Relaxed surfaces of Ca2Ga3Ge (P3m1)

Miller indices refer to the conventional cell with roughly a = 4.4 Å, c = 7.8 Å. A slab's termination, or an adsorbate's site, needn't be the most stable one. Unless it was free, the lattice is the bulk crystal's, which may come from another functional.

A (0001) slab (4 Ca, 6 Ga and 2 Ge atoms), relaxed in r2SCAN with the first 6 atoms held:
12
Lattice="4.197 0 0 -2.0985 3.6347 0 0 0 30.8302" pbc="T T F"
Ca 0 0 11.837
Ga 0 2.423 13.814
Ge 2.098 1.212 14.407
Ca 0 0 16.423
Ga 2.098 1.212 18.574
Ga 0 2.423 18.626
Ca 0 0 7.732
Ga 2.098 1.212 9.53
Ga 0 2.423 9.936
Ca 0 0 20.829
Ge 2.098 1.212 22.922
Ga 0 2.423 23.275

A (0001) slab (4 Ca, 6 Ga and 2 Ge atoms), relaxed in r2SCAN with the first 6 atoms held:
12
Lattice="4.197 0 0 -2.0985 3.6347 0 0 0 30.8684" pbc="T T F"
Ga 2.098 1.212 12.269
Ga 0 2.423 12.322
Ca 0 0 14.446
Ga 0 2.423 16.423
Ge 2.098 1.212 17.016
Ca 0 0 19.031
Ga 0 2.423 7.598
Ge 2.098 1.212 7.949
Ca 0 0 10.058
Ga 2.098 1.212 21.227
Ga 0 2.423 21.203
Ca 0 0 23.178
